Relaxed structures from a DFT study of an N vacancy near the interface of h-BN on monolayer MoS2

They can include metastable forms and reference structures, such as a clean host or a free molecule. Learned potentials proposed many of the starting structures, and made any amorphous part.

A periodic cell (B126Mo26N125S52, charge +1), relaxed in r2SCAN+rVV10:
329
Lattice="11.4384 0 0 0 19.8119 0 0 0 16.3476" pbc="T T T"
S 2.373 0.569 1.526
S 10.733 1.329 1.526
S 7.652 2.091 1.525
S 4.57 2.855 1.525
S 1.493 3.617 1.525
S 9.855 4.379 1.524
S 6.773 5.142 1.524
S 3.692 5.904 1.523
S 0.615 6.665 1.523
S 8.975 7.428 1.523
S 5.894 8.189 1.523
S 2.814 8.948 1.523
S 11.172 9.712 1.523
S 8.092 10.475 1.524
S 5.014 11.234 1.523
S 1.933 11.996 1.523
S 10.29 12.761 1.524
S 7.212 13.523 1.524
S 4.135 14.284 1.524
S 1.053 15.048 1.524
S 9.41 15.81 1.525
S 6.333 16.571 1.525
S 3.255 17.334 1.525
S 0.173 18.096 1.526
S 8.532 18.855 1.526
S 5.452 19.618 1.526
Mo 0.613 0.06 3.081
Mo 8.972 0.821 3.081
Mo 5.892 1.585 3.081
Mo 2.812 2.348 3.081
Mo 11.173 3.109 3.081
Mo 8.093 3.871 3.08
Mo 5.012 4.635 3.08
Mo 1.934 5.396 3.08
Mo 10.295 6.158 3.079
Mo 7.214 6.92 3.079
Mo 4.133 7.681 3.079
Mo 1.054 8.442 3.079
Mo 9.414 9.205 3.079
Mo 6.333 9.966 3.079
Mo 3.253 10.726 3.079
Mo 0.173 11.49 3.079
Mo 8.532 12.253 3.079
Mo 5.453 13.013 3.079
Mo 2.374 13.776 3.08
Mo 10.731 14.539 3.08
Mo 7.652 15.301 3.08
Mo 4.575 16.063 3.08
Mo 1.494 16.825 3.081
Mo 9.851 17.587 3.081
Mo 6.773 18.348 3.081
Mo 3.694 19.111 3.081
S 2.373 0.57 4.636
S 10.733 1.329 4.636
S 7.652 2.092 4.636
S 4.571 2.857 4.636
S 1.493 3.618 4.636
S 9.855 4.38 4.636
S 6.773 5.144 4.635
S 3.692 5.905 4.635
S 0.615 6.666 4.635
S 8.975 7.429 4.635
S 5.894 8.19 4.634
S 2.813 8.949 4.635
S 11.172 9.711 4.634
S 8.093 10.474 4.634
S 5.014 11.233 4.634
S 1.933 11.995 4.635
S 10.29 12.76 4.635
S 7.212 13.521 4.635
S 4.135 14.283 4.635
S 1.053 15.047 4.636
S 9.41 15.809 4.636
S 6.334 16.571 4.636
S 3.255 17.334 4.636
S 0.174 18.095 4.637
S 8.532 18.855 4.637
S 5.452 19.618 4.637
N 1.986 5.792 7.936
B 2.258 7.207 7.931
N 3.62 7.679 7.941
B 11.245 7.679 7.947
N 1.168 8.152 7.932
B 7.977 10.508 7.949
N 7.703 15.697 7.946
B 7.975 17.113 7.939
N 6.886 18.056 7.942
B 4.709 0.133 7.971
N 8.521 0.132 7.984
B 2.258 0.605 7.958
N 6.071 0.604 7.994
N 3.62 1.075 7.971
B 11.244 1.077 7.972
N 1.168 1.547 7.96
B 8.793 1.549 8.016
B 6.344 2.02 8.028
N 10.155 2.019 8.009
B 3.893 2.492 7.985
B 1.44 2.964 7.961
N 5.254 2.962 8.03
N 2.803 3.433 7.967
B 10.427 3.436 8.009
N 0.35 3.906 7.975
B 5.527 4.377 8.03
N 9.338 4.377 8.044
B 3.076 4.849 7.962
B 0.623 5.321 7.955
N 4.438 5.319 7.992
B 9.61 5.792 8.008
B 7.16 6.263 8.023
N 10.972 6.264 7.966
B 4.71 6.735 7.973
N 8.521 6.735 8.011
N 6.071 7.206 7.991
B 8.793 8.149 7.97
B 6.343 8.621 7.963
N 10.155 8.623 7.954
B 3.892 9.094 7.953
N 7.704 9.094 7.957
B 1.441 9.566 7.963
N 5.253 9.566 7.956
N 2.803 10.039 7.977
B 10.428 10.037 7.964
N 0.352 10.511 7.989
B 5.525 10.98 7.966
N 9.339 10.981 7.965
B 3.075 11.452 8.014
N 6.887 11.453 7.954
B 0.624 11.923 8.028
N 4.436 11.925 8.008
B 9.611 12.394 7.985
B 7.159 12.866 7.96
N 10.973 12.868 8.037
B 4.708 13.338 8.012
N 8.522 13.339 7.971
N 6.069 13.811 7.98
B 11.244 14.281 8.042
B 8.793 14.752 7.968
B 6.341 15.225 7.961
N 10.155 15.225 8.011
B 3.891 15.696 8.02
B 1.439 16.169 8.04
N 5.251 16.169 7.979
N 2.8 16.64 8.037
B 10.426 16.64 7.987
N 0.35 17.112 8.018
B 5.525 17.585 7.955
N 9.338 17.584 7.956
B 3.074 18.057 7.984
B 0.622 18.529 7.977
N 4.435 18.528 7.968
N 1.984 18.999 7.976
B 9.61 19.001 7.962
B 7.159 19.473 7.968
N 10.972 19.472 7.97
N 7.705 2.49 8.056
B 7.977 3.906 8.059
N 6.888 4.848 8.06
N 1.985 12.397 8.062
B 2.257 13.809 8.069
N 3.618 14.283 8.06
N 1.167 14.754 8.087
N 4.702 0.109 11.255
B 8.524 0.122 11.255
N 2.258 0.585 11.255
B 6.07 0.591 11.255
N 11.251 1.048 11.255
B 3.622 1.065 11.255
B 1.169 1.537 11.255
N 8.797 1.531 11.255
N 6.341 2.003 11.255
B 10.158 2.003 11.255
N 3.891 2.476 11.255
B 7.705 2.479 11.254
N 1.441 2.947 11.254
B 5.254 2.953 11.254
B 2.803 3.425 11.254
N 10.43 3.417 11.254
B 0.351 3.896 11.254
N 7.977 3.893 11.254
N 5.525 4.367 11.254
B 9.339 4.366 11.254
N 3.074 4.84 11.254
B 6.888 4.841 11.253
N 0.624 5.311 11.253
B 4.436 5.314 11.253
B 1.985 5.786 11.253
N 9.611 5.783 11.253
N 7.16 6.258 11.253
B 10.972 6.257 11.253
N 4.708 6.732 11.253
B 8.522 6.729 11.253
N 2.257 7.204 11.253
B 6.071 7.203 11.253
B 3.619 7.677 11.253
N 11.245 7.676 11.253
B 1.168 8.147 11.253
N 8.795 8.149 11.252
N 6.343 8.622 11.252
B 10.156 8.619 11.252
N 3.889 9.098 11.252
B 7.706 9.092 11.252
N 1.44 9.569 11.252
B 5.253 9.564 11.252
B 2.8 10.041 11.253
N 10.43 10.041 11.252
B 0.352 10.508 11.253
N 7.981 10.513 11.252
N 5.525 10.984 11.253
B 9.343 10.983 11.253
N 3.07 11.468 11.253
B 6.889 11.451 11.253
N 0.626 11.936 11.253
B 4.436 11.923 11.253
B 1.979 12.404 11.253
N 9.622 12.408 11.253
N 7.162 12.871 11.253
B 10.983 12.872 11.253
N 4.706 13.344 11.254
B 8.523 13.337 11.254
B 6.072 13.81 11.254
N 2.249 13.853 11.254
B 3.626 14.276 11.254
N 11.268 14.316 11.254
B 1.171 14.769 11.254
N 8.797 14.756 11.254
N 6.334 15.228 11.254
B 10.149 15.221 11.254
N 3.854 15.698 11.254
B 7.702 15.697 11.255
B 5.247 16.171 11.255
B 2.792 16.631 11.255
N 10.47 16.624 11.255
B 0.367 17.094 11.255
N 7.991 17.105 11.255
N 5.523 17.574 11.255
B 9.352 17.579 11.255
N 3.048 18.02 11.255
B 6.895 18.049 11.255
N 0.645 18.479 11.255
B 4.436 18.511 11.255
B 1.99 18.998 11.255
N 9.621 18.983 11.255
N 7.163 19.458 11.255
B 10.976 19.451 11.255
B 7.977 3.907 14.449
N 6.888 4.849 14.447
N 1.985 12.398 14.443
B 2.257 13.81 14.438
N 3.618 14.284 14.448
N 1.167 14.755 14.421
B 4.709 0.134 14.54
N 8.521 0.133 14.526
N 6.071 0.605 14.516
N 3.62 1.076 14.539
B 11.244 1.079 14.538
B 8.793 1.55 14.494
B 6.344 2.021 14.482
N 10.155 2.02 14.501
B 3.893 2.493 14.524
N 7.705 2.491 14.453
B 1.44 2.965 14.549
N 5.254 2.962 14.479
N 2.803 3.434 14.542
B 10.427 3.437 14.5
N 0.35 3.907 14.534
B 5.527 4.378 14.477
N 9.338 4.378 14.464
B 3.076 4.85 14.546
N 4.437 5.32 14.514
B 9.61 5.793 14.498
B 7.16 6.264 14.483
N 10.971 6.265 14.54
B 4.71 6.736 14.533
N 8.521 6.736 14.494
N 6.071 7.207 14.514
B 8.793 8.15 14.535
B 6.343 8.622 14.542
N 10.155 8.624 14.55
N 7.704 9.095 14.548
B 1.441 9.567 14.542
N 5.253 9.567 14.549
N 2.803 10.04 14.528
B 10.428 10.038 14.54
N 0.352 10.512 14.515
B 5.525 10.981 14.539
N 9.339 10.982 14.54
B 3.074 11.453 14.491
B 0.624 11.924 14.477
N 4.435 11.926 14.497
B 9.611 12.395 14.521
B 7.159 12.867 14.547
N 10.973 12.869 14.469
B 4.708 13.339 14.495
N 8.522 13.34 14.536
N 6.068 13.812 14.527
B 11.244 14.282 14.466
B 8.793 14.754 14.54
B 6.341 15.226 14.547
N 10.155 15.226 14.498
B 3.891 15.697 14.489
B 1.439 16.169 14.469
N 5.251 16.17 14.53
N 2.8 16.642 14.472
B 10.426 16.641 14.523
N 0.35 17.113 14.493
B 3.074 18.058 14.527
B 0.622 18.53 14.534
N 4.435 18.529 14.542
N 1.984 19 14.535
B 9.61 19.002 14.548
B 7.159 19.474 14.542
N 10.972 19.473 14.541
B 2.258 0.606 14.553
N 1.168 1.548 14.55
B 0.623 5.322 14.552
N 1.985 5.793 14.57
B 2.258 7.208 14.574
N 3.62 7.68 14.564
B 11.245 7.68 14.558
N 1.168 8.153 14.572
B 3.892 9.095 14.552
B 7.977 10.509 14.556
N 6.887 11.454 14.552
N 7.703 15.698 14.563
B 7.975 17.114 14.57
B 5.524 17.586 14.555
N 9.338 17.585 14.554
N 6.886 18.057 14.568

A periodic cell (B126Mo26N125S52, charge +1), relaxed in r2SCAN+rVV10:
329
Lattice="11.4384 0 0 0 19.8119 0 0 0 16.3476" pbc="T T T"
S 10.836 0.7 1.524
S 7.756 1.459 1.523
S 4.677 2.221 1.524
S 1.598 2.985 1.524
S 9.958 3.745 1.524
S 6.877 4.506 1.524
S 3.796 5.27 1.524
S 0.718 6.032 1.524
S 9.079 6.793 1.524
S 5.997 7.557 1.525
S 2.916 8.319 1.524
S 11.278 9.08 1.524
S 8.2 9.843 1.525
S 5.118 10.605 1.525
S 2.037 11.364 1.525
S 10.397 12.126 1.525
S 7.317 12.889 1.525
S 4.238 13.649 1.525
S 1.157 14.41 1.524
S 9.514 15.175 1.524
S 6.436 15.937 1.524
S 3.359 16.699 1.524
S 0.277 17.462 1.524
S 8.634 18.225 1.524
S 5.558 18.987 1.523
S 2.48 19.749 1.523
Mo 9.076 0.19 3.079
Mo 5.997 0.951 3.079
Mo 2.918 1.714 3.079
Mo 11.277 2.476 3.079
Mo 8.197 3.236 3.079
Mo 5.117 3.999 3.079
Mo 2.037 4.762 3.08
Mo 10.398 5.523 3.08
Mo 7.318 6.285 3.08
Mo 4.237 7.049 3.08
Mo 1.158 7.811 3.08
Mo 9.519 8.572 3.08
Mo 6.439 9.335 3.08
Mo 3.357 10.096 3.08
Mo 0.278 10.857 3.08
Mo 8.638 11.619 3.08
Mo 5.558 12.381 3.08
Mo 2.477 13.141 3.08
Mo 10.835 13.904 3.08
Mo 7.755 14.667 3.08
Mo 4.677 15.429 3.08
Mo 1.598 16.191 3.079
Mo 9.955 16.954 3.079
Mo 6.876 17.716 3.079
Mo 3.799 18.478 3.079
Mo 0.718 19.241 3.079
S 10.836 0.7 4.635
S 7.756 1.459 4.635
S 4.677 2.221 4.635
S 1.598 2.984 4.635
S 9.958 3.744 4.635
S 6.877 4.505 4.635
S 3.796 5.269 4.635
S 0.718 6.032 4.636
S 9.079 6.793 4.636
S 5.998 7.556 4.636
S 2.916 8.319 4.636
S 11.278 9.08 4.636
S 8.2 9.843 4.636
S 5.118 10.605 4.636
S 2.038 11.364 4.636
S 10.397 12.126 4.636
S 7.317 12.89 4.635
S 4.238 13.65 4.636
S 1.157 14.411 4.636
S 9.514 15.175 4.635
S 6.436 15.938 4.635
S 3.359 16.699 4.635
S 0.277 17.463 4.635
S 8.634 18.225 4.635
S 5.558 18.987 4.635
S 2.48 19.749 4.635
B 4.677 0.328 7.947
N 6.039 0.798 7.93
N 0.32 4.101 7.949
N 1.138 8.346 7.945
B 1.41 9.76 7.939
B 10.396 10.232 7.947
N 0.32 10.705 7.933
N 6.856 18.25 7.948
B 7.128 19.667 7.937
N 8.491 0.325 7.953
B 2.226 0.8 7.98
N 3.587 1.27 7.958
B 11.213 1.271 7.974
N 1.137 1.741 7.969
B 8.762 1.743 7.952
B 6.312 2.216 7.953
N 10.124 2.213 7.957
B 3.861 2.687 7.962
N 7.674 2.686 7.964
B 1.41 3.159 7.953
N 5.223 3.158 7.979
N 2.772 3.629 7.966
B 10.396 3.631 7.958
B 7.946 4.103 7.997
B 5.496 4.574 8.019
N 9.307 4.573 7.988
B 3.045 5.045 7.987
N 6.857 5.045 8.041
B 0.593 5.517 7.956
N 4.406 5.516 8.031
N 1.955 5.987 7.972
B 9.579 5.989 7.995
N 10.941 6.46 7.967
B 4.679 6.931 8.041
N 8.49 6.931 8.036
B 2.228 7.402 7.974
N 3.589 7.873 8.012
B 11.213 7.874 7.955
B 8.762 8.345 8.008
B 6.311 8.816 8.037
N 10.123 8.818 7.965
B 3.861 9.287 7.992
N 7.672 9.289 8.02
N 5.222 9.76 8.012
N 2.772 10.232 7.955
B 7.945 10.702 7.979
B 5.494 11.173 7.976
N 9.307 11.176 7.958
B 3.044 11.646 7.957
N 6.856 11.647 7.969
B 0.592 12.119 7.959
N 4.405 12.119 7.963
N 1.954 12.593 7.974
B 9.579 12.59 7.966
B 7.128 13.061 7.955
N 10.942 13.064 7.988
B 4.677 13.533 7.964
N 8.49 13.535 7.971
B 2.226 14.005 8.008
N 6.038 14.006 7.956
N 3.587 14.479 8.004
B 11.213 14.477 8.029
B 8.762 14.948 7.991
B 6.311 15.42 7.96
N 10.124 15.421 8.047
B 3.86 15.893 8.005
N 7.673 15.892 7.978
N 5.22 16.364 7.976
B 10.395 16.836 8.05
B 7.945 17.307 7.975
B 5.493 17.78 7.957
N 9.307 17.778 8.019
B 3.042 18.253 8.016
B 0.591 18.724 8.044
N 4.403 18.723 7.972
N 1.953 19.194 8.033
B 9.579 19.195 7.992
N 10.941 19.665 8.017
B 7.129 6.46 8.054
N 6.039 7.402 8.069
N 1.137 14.95 8.064
B 1.408 16.365 8.067
N 2.77 16.837 8.057
N 0.319 17.308 8.091
N 4.67 0.311 11.252
B 8.491 0.324 11.252
N 2.226 0.787 11.252
B 6.037 0.792 11.252
B 3.589 1.268 11.252
N 11.218 1.251 11.252
B 1.136 1.739 11.252
N 8.764 1.733 11.252
N 6.309 2.205 11.252
B 10.126 2.205 11.252
N 3.859 2.678 11.252
B 7.672 2.681 11.253
N 1.408 3.15 11.253
B 5.222 3.155 11.253
B 2.77 3.627 11.253
N 10.397 3.619 11.253
B 0.319 4.098 11.253
N 7.944 4.095 11.253
N 5.493 4.569 11.253
B 9.307 4.568 11.254
N 3.042 5.042 11.254
B 6.855 5.043 11.254
N 0.591 5.513 11.254
B 4.404 5.517 11.254
B 1.952 5.988 11.254
N 9.579 5.985 11.254
N 7.127 6.46 11.254
B 10.94 6.459 11.254
N 4.675 6.934 11.255
B 8.49 6.931 11.255
N 2.224 7.406 11.255
B 6.038 7.405 11.255
B 3.586 7.879 11.255
N 11.213 7.878 11.255
B 1.135 8.349 11.255
N 8.762 8.35 11.255
N 6.311 8.825 11.255
B 10.124 8.821 11.255
N 3.857 9.3 11.255
B 7.674 9.295 11.255
N 1.408 9.771 11.255
B 5.221 9.766 11.255
B 2.768 10.243 11.255
N 10.398 10.243 11.255
B 0.32 10.71 11.255
N 7.948 10.716 11.255
N 5.492 11.186 11.255
B 9.311 11.185 11.255
N 3.037 11.67 11.255
B 6.856 11.653 11.255
N 0.594 12.138 11.255
B 4.404 12.124 11.255
B 1.947 12.607 11.255
N 9.59 12.61 11.255
N 7.129 13.073 11.254
B 10.951 13.075 11.254
N 4.673 13.546 11.254
B 8.491 13.54 11.254
B 6.04 14.012 11.254
N 2.217 14.055 11.254
B 3.593 14.478 11.254
N 11.237 14.519 11.254
B 1.14 14.972 11.254
N 8.765 14.959 11.253
N 6.301 15.43 11.253
B 10.116 15.423 11.253
N 3.821 15.9 11.253
B 7.669 15.899 11.253
B 5.213 16.372 11.253
B 2.759 16.833 11.253
N 10.435 16.826 11.253
B 0.332 17.297 11.252
N 7.957 17.307 11.252
N 5.49 17.776 11.252
B 9.319 17.782 11.252
N 3.015 18.222 11.252
B 6.862 18.251 11.252
N 0.612 18.682 11.252
B 4.403 18.713 11.252
B 1.957 19.2 11.252
N 9.588 19.185 11.252
N 7.13 19.66 11.252
B 10.943 19.653 11.252
N 6.039 7.402 14.44
N 1.136 14.95 14.443
B 1.408 16.365 14.439
N 2.769 16.837 14.448
N 0.319 17.307 14.413
B 2.225 0.8 14.524
N 3.587 1.27 14.546
B 11.213 1.271 14.53
N 1.136 1.741 14.536
N 10.124 2.213 14.547
B 3.861 2.687 14.543
N 7.673 2.686 14.541
N 5.223 3.158 14.526
N 2.771 3.629 14.54
B 10.396 3.63 14.548
B 7.945 4.103 14.509
B 5.495 4.574 14.488
N 9.307 4.573 14.518
B 3.045 5.045 14.521
N 6.856 5.045 14.466
N 4.406 5.516 14.476
N 1.955 5.987 14.537
B 9.579 5.989 14.513
B 7.128 6.46 14.455
N 10.94 6.46 14.542
B 4.678 6.93 14.468
N 8.489 6.931 14.473
B 2.227 7.402 14.536
N 3.589 7.873 14.498
B 8.761 8.345 14.502
B 6.311 8.816 14.473
N 10.123 8.818 14.545
B 3.861 9.287 14.518
N 7.672 9.289 14.49
N 5.222 9.76 14.498
B 7.944 10.702 14.531
B 5.494 11.173 14.534
N 6.855 11.647 14.541
N 4.404 12.119 14.546
N 1.954 12.593 14.536
B 9.579 12.59 14.544
N 10.941 13.064 14.521
B 4.677 13.533 14.544
N 8.49 13.535 14.538
B 2.226 14.005 14.501
N 3.586 14.479 14.503
B 11.212 14.477 14.479
B 8.761 14.948 14.516
B 6.311 15.42 14.547
N 10.124 15.421 14.46
B 3.859 15.893 14.501
N 7.673 15.892 14.528
N 5.22 16.364 14.53
B 10.395 16.836 14.455
B 7.945 17.307 14.53
B 5.493 17.78 14.547
N 9.307 17.778 14.485
B 3.042 18.253 14.489
B 0.591 18.724 14.46
N 4.402 18.723 14.532
N 1.952 19.194 14.471
B 9.579 19.195 14.512
N 10.941 19.665 14.487
B 4.676 0.328 14.557
N 8.49 0.325 14.551
N 6.038 0.798 14.573
B 8.762 1.743 14.552
B 6.311 2.216 14.551
B 1.409 3.158 14.553
N 0.32 4.101 14.557
B 0.592 5.517 14.552
B 11.213 7.874 14.555
N 1.137 8.346 14.565
B 1.409 9.76 14.572
N 2.771 10.232 14.555
B 10.395 10.231 14.563
N 0.32 10.705 14.577
N 9.306 11.176 14.552
B 3.043 11.646 14.553
B 0.592 12.119 14.551
B 7.128 13.061 14.554
N 6.038 14.006 14.552
N 6.855 18.25 14.557
B 7.128 19.667 14.567

A periodic cell (B126Mo26N125S52, net moment 1 μB), relaxed in r2SCAN+rVV10:
329
Lattice="11.4384 0 0 0 19.8119 0 0 0 16.3476" pbc="T T T"
S 1.728 0.548 1.534
S 10.085 1.309 1.534
S 7.005 2.072 1.533
S 3.928 2.833 1.532
S 0.849 3.594 1.53
S 9.205 4.357 1.528
S 6.125 5.12 1.527
S 3.049 5.881 1.525
S 11.408 6.645 1.524
S 8.326 7.407 1.522
S 5.247 8.168 1.521
S 2.169 8.931 1.521
S 10.528 9.694 1.521
S 7.447 10.453 1.52
S 4.367 11.215 1.521
S 1.286 11.98 1.522
S 9.647 12.742 1.524
S 6.569 13.503 1.525
S 3.486 14.268 1.526
S 0.406 15.031 1.528
S 8.769 15.792 1.53
S 5.689 16.555 1.531
S 2.607 17.317 1.532
S 10.966 18.077 1.533
S 7.888 18.839 1.534
S 4.808 19.601 1.535
Mo 11.406 0.041 3.087
Mo 8.327 0.804 3.087
Mo 5.247 1.567 3.086
Mo 2.168 2.327 3.085
Mo 10.526 3.09 3.084
Mo 7.445 3.853 3.082
Mo 4.368 4.615 3.081
Mo 1.29 5.376 3.079
Mo 9.647 6.139 3.077
Mo 6.566 6.901 3.076
Mo 3.489 7.662 3.075
Mo 0.41 8.424 3.074
Mo 8.767 9.185 3.073
Mo 5.687 9.945 3.073
Mo 2.608 10.708 3.073
Mo 10.967 11.471 3.074
Mo 7.888 12.231 3.075
Mo 4.808 12.993 3.076
Mo 1.727 13.757 3.077
Mo 10.087 14.519 3.079
Mo 7.009 15.281 3.081
Mo 3.928 16.044 3.083
Mo 0.848 16.806 3.084
Mo 9.208 17.568 3.085
Mo 6.129 18.331 3.087
Mo 3.048 19.092 3.087
S 1.728 0.549 4.639
S 10.086 1.312 4.639
S 7.005 2.076 4.638
S 3.928 2.838 4.636
S 0.849 3.599 4.635
S 9.205 4.363 4.634
S 6.125 5.126 4.632
S 3.049 5.887 4.631
S 11.408 6.649 4.629
S 8.325 7.411 4.628
S 5.247 8.17 4.627
S 2.169 8.932 4.626
S 10.527 9.694 4.626
S 7.447 10.452 4.626
S 4.367 11.213 4.626
S 1.286 11.977 4.627
S 9.647 12.737 4.628
S 6.568 13.498 4.629
S 3.486 14.262 4.631
S 0.406 15.025 4.633
S 8.769 15.787 4.634
S 5.689 16.55 4.636
S 2.607 17.313 4.637
S 10.967 18.074 4.638
S 7.889 18.838 4.639
S 4.808 19.601 4.639
B 4.909 6.74 7.934
N 6.271 7.211 7.939
N 3.818 7.684 7.932
B 6.543 8.626 7.934
B 4.092 9.098 7.931
N 7.905 9.098 7.949
B 1.64 9.569 7.947
N 5.454 9.571 7.937
N 3.002 10.043 7.949
B 10.627 10.04 7.945
N 0.551 10.514 7.947
B 8.176 10.513 7.948
N 9.538 10.986 7.944
B 9.809 12.4 7.95
B 4.908 0.137 7.967
N 8.721 0.136 7.972
B 2.457 0.611 7.973
N 6.27 0.607 7.966
B 0.006 1.083 7.994
N 3.818 1.079 7.966
N 1.367 1.552 8.002
B 8.994 1.553 7.996
B 6.543 2.024 7.966
N 10.356 2.024 8.03
B 4.091 2.497 7.961
N 7.905 2.495 8.004
B 1.64 2.97 8.014
N 5.454 2.966 7.961
N 3.001 3.439 7.99
B 8.178 3.911 8.018
B 5.726 4.383 7.961
B 3.274 4.855 7.976
N 7.089 4.853 7.992
B 0.823 5.326 8.039
N 4.636 5.325 7.952
N 2.184 5.797 8.003
B 9.811 5.797 8.043
B 7.361 6.268 7.977
N 11.172 6.269 8.05
N 8.722 6.739 8.011
B 2.457 7.211 7.964
B 0.006 7.682 7.997
N 1.367 8.155 7.973
B 8.994 8.154 7.974
N 10.355 8.626 7.978
B 5.726 10.985 7.971
B 3.276 11.456 7.981
N 7.087 11.458 7.979
B 0.824 11.927 7.956
N 4.636 11.93 8.015
N 2.186 12.401 7.999
B 7.358 12.871 8.002
N 11.172 12.873 7.96
B 4.909 13.342 8.048
N 8.72 13.345 7.986
B 2.458 13.813 8.024
B 0.005 14.286 7.971
N 1.368 14.758 8.02
B 8.99 14.758 7.982
B 6.541 15.229 8.046
N 10.354 15.23 7.974
N 7.902 15.702 8.017
B 1.64 16.173 8.005
B 10.625 16.645 7.958
N 0.55 17.117 7.98
B 8.174 17.117 7.983
B 5.724 17.588 8.018
N 9.536 17.589 7.96
B 3.274 18.061 8.004
N 7.085 18.06 7.996
B 0.822 18.535 7.966
N 4.634 18.531 8.007
N 2.184 19.004 7.986
B 9.809 19.006 7.957
B 7.359 19.477 7.968
N 11.172 19.477 7.968
B 10.628 3.44 8.053
N 0.551 3.911 8.06
N 9.539 4.382 8.064
N 6.269 13.816 8.058
N 3.818 14.287 8.078
B 4.091 15.7 8.062
N 5.451 16.173 8.071
N 3.001 16.645 8.052
N 7.362 6.267 11.25
B 11.175 6.267 11.25
N 4.91 6.742 11.248
B 8.725 6.739 11.248
N 2.46 7.214 11.247
B 6.273 7.213 11.247
N 0.009 7.686 11.246
B 3.821 7.687 11.246
B 1.371 8.157 11.245
N 8.998 8.158 11.245
N 6.546 8.632 11.245
B 10.359 8.629 11.245
N 4.092 9.108 11.245
B 7.909 9.102 11.244
N 1.643 9.579 11.244
B 5.456 9.574 11.244
B 3.003 10.051 11.244
N 10.633 10.05 11.244
B 0.554 10.518 11.245
N 8.184 10.523 11.245
N 5.727 10.994 11.245
B 9.546 10.993 11.245
N 3.272 11.478 11.246
B 7.092 11.461 11.245
N 0.829 11.946 11.247
B 4.639 11.932 11.246
B 2.182 12.415 11.248
N 9.825 12.418 11.248
N 7.365 12.881 11.249
B 11.186 12.882 11.249
B 8.726 13.347 11.25
N 4.908 13.354 11.25
N 4.906 0.119 11.263
B 8.727 0.132 11.264
N 2.461 0.594 11.263
B 6.273 0.6 11.263
N 0.016 1.057 11.263
B 3.825 1.075 11.263
B 1.372 1.546 11.262
N 8.999 1.541 11.262
N 6.544 2.013 11.261
B 10.361 2.013 11.261
N 4.095 2.486 11.26
B 7.907 2.489 11.26
N 1.644 2.957 11.259
B 5.457 2.963 11.259
B 3.006 3.434 11.258
N 10.632 3.427 11.258
B 0.554 3.906 11.257
N 8.179 3.903 11.256
N 5.728 4.377 11.255
B 9.542 4.376 11.255
N 3.277 4.849 11.254
B 7.09 4.851 11.254
N 0.826 5.321 11.252
B 4.639 5.324 11.252
B 2.188 5.795 11.251
N 9.814 5.793 11.251
B 6.276 13.82 11.251
N 2.451 13.864 11.252
N 0.033 14.326 11.253
B 3.829 14.286 11.253
B 1.374 14.779 11.255
N 9.001 14.766 11.254
N 6.537 15.238 11.255
B 10.351 15.23 11.256
N 4.057 15.708 11.257
B 7.905 15.707 11.257
B 5.45 16.181 11.258
B 2.996 16.642 11.26
N 10.672 16.634 11.26
B 0.569 17.103 11.261
N 8.194 17.115 11.26
N 5.726 17.584 11.261
B 9.555 17.589 11.262
N 3.252 18.03 11.262
B 7.098 18.059 11.262
N 0.848 18.488 11.263
B 4.64 18.521 11.263
B 2.193 19.008 11.264
N 9.824 18.992 11.263
N 7.366 19.468 11.263
B 11.179 19.461 11.264
N 9.539 4.381 14.447
N 11.172 6.268 14.449
N 6.269 13.816 14.443
N 3.818 14.287 14.427
N 5.451 16.173 14.447
B 0.005 1.083 14.532
N 1.367 1.552 14.523
B 8.994 1.553 14.528
N 10.355 2.024 14.494
N 7.905 2.494 14.517
B 1.639 2.969 14.505
N 3.001 3.439 14.526
B 10.628 3.44 14.464
N 0.55 3.91 14.454
B 8.178 3.91 14.495
B 5.726 4.382 14.55
B 3.273 4.854 14.532
N 7.088 4.852 14.515
B 0.822 5.326 14.467
N 2.184 5.797 14.499
B 9.811 5.796 14.458
B 7.361 6.268 14.522
N 8.722 6.739 14.485
B 2.456 7.211 14.531
B 0.005 7.682 14.495
N 1.367 8.155 14.518
B 8.993 8.153 14.517
N 10.355 8.626 14.511
N 7.904 9.098 14.54
B 1.64 9.569 14.542
N 3.002 10.043 14.539
B 10.627 10.04 14.544
N 0.551 10.514 14.542
B 8.175 10.513 14.541
B 5.725 10.985 14.519
N 9.537 10.986 14.545
B 3.275 11.456 14.511
N 7.086 11.458 14.511
B 0.823 11.927 14.537
N 4.636 11.93 14.477
N 2.185 12.401 14.495
B 9.809 12.399 14.545
B 7.358 12.872 14.495
N 11.172 12.873 14.537
B 4.908 13.342 14.451
N 8.719 13.345 14.513
B 2.458 13.813 14.478
B 0.004 14.286 14.535
N 1.367 14.758 14.489
B 8.99 14.758 14.525
B 6.54 15.229 14.465
N 10.354 15.23 14.538
B 4.091 15.701 14.452
N 7.901 15.702 14.497
B 1.639 16.173 14.513
N 3 16.645 14.469
N 0.55 17.116 14.543
B 8.173 17.117 14.539
B 5.724 17.588 14.506
B 3.273 18.061 14.521
N 7.084 18.06 14.529
N 4.634 18.531 14.519
N 2.184 19.004 14.541
B 4.907 0.137 14.56
N 8.721 0.136 14.555
B 2.456 0.61 14.553
N 6.269 0.607 14.561
N 3.818 1.079 14.559
B 6.543 2.024 14.556
B 4.091 2.497 14.559
N 5.453 2.966 14.558
N 4.636 5.325 14.553
B 4.908 6.74 14.563
N 6.271 7.211 14.555
N 3.818 7.684 14.561
B 6.543 8.626 14.556
B 4.091 9.098 14.558
N 5.453 9.571 14.552
B 10.624 16.645 14.561
N 9.536 17.588 14.563
B 0.822 18.534 14.56
B 9.809 19.006 14.57
B 7.358 19.476 14.559
N 11.172 19.477 14.559
